Relaxed structures from a DFT study of the aqueous cleavage of the Sc-N bond of Sc(OH)2(H2O)-NHSc(OH)2(H2O) (a cluster model of ScN) by acid hydrolysis with H3O⁺; 3 further explicit waters, hydrolysis

They can include metastable forms and fragments. Learned potentials proposed many of the starting structures.

The reactants' complex (18 H, 1 N, 10 O and 2 Sc atoms, charge +1, singlet), relaxed in B3LYP-D4 in a continuum of water:
31
pbc="F F F"
O -3.404 -1.211 -2.102
Sc -1.954 -1.047 -0.8
O -2.991 0.686 0.163
O -1.745 -1.655 1.273
N -0.35 0.324 -1.246
Sc 1.352 0.251 0.169
O 0.504 -0.614 1.79
O 1.128 2.126 0.814
O 3.355 -0.223 1.098
O 2.733 1.003 -1.454
O 1.599 -1.729 -0.824
O -0.778 -2.611 -1.325
O -1.445 2.352 1.533
H -4.219 -0.693 -2.132
H -3.527 1.246 -0.419
H -0.477 2.284 1.283
H -2.413 -1.343 1.902
H -0.678 1.291 -1.307
H 0.497 -0.132 2.629
H 1.383 2.911 0.31
H 4.144 0.281 0.842
H 3.4 -0.325 2.062
H -0.837 -1.256 1.582
H 3.351 1.726 -1.262
H 3.235 0.357 -1.977
H 2.143 -2.393 -0.374
H 0.033 0.105 -2.172
H -0.855 -3.037 -2.191
H 0.707 -2.174 -1.05
H -1.475 2.188 2.487
H -2.417 1.312 0.7

The products' complex (18 H, 1 N, 10 O and 2 Sc atoms, charge +1, singlet), relaxed in B3LYP-D4 in a continuum of water:
31
pbc="F F F"
O -2.801 -1.718 2.056
Sc -1.23 -0.985 1.196
O 0.5 -2.036 0.516
O -1.16 1.011 1.046
N -0.126 -0.923 3.21
Sc 0.845 0.561 -2.24
O -0.596 -0.76 -2.792
O -0.826 1.735 -1.435
O 1.665 1.104 -3.927
O 2.032 2.072 -1.104
O 1.883 -0.828 -1.199
O 1.365 1.923 1.455
O -1.994 -1.401 -0.781
H -3.009 -1.804 2.996
H 1.074 -2.542 1.111
H -1.668 1.599 -1.898
H -1.01 1.512 -0.462
H -0.645 -0.381 3.907
H 1.865 1.231 1.912
H 0.439 1.568 1.372
H 2.758 -0.598 -0.854
H 1.375 0.815 -4.803
H -0.345 -1.543 -3.303
H 1.842 2.058 -0.118
H 1.958 2.998 -1.381
H 1.116 -1.557 -0.187
H 0.799 -0.492 3.137
H -1.764 1.575 1.551
H -2.919 -1.18 -0.969
H -1.442 -1.161 -1.63
H 0.018 -1.852 3.617
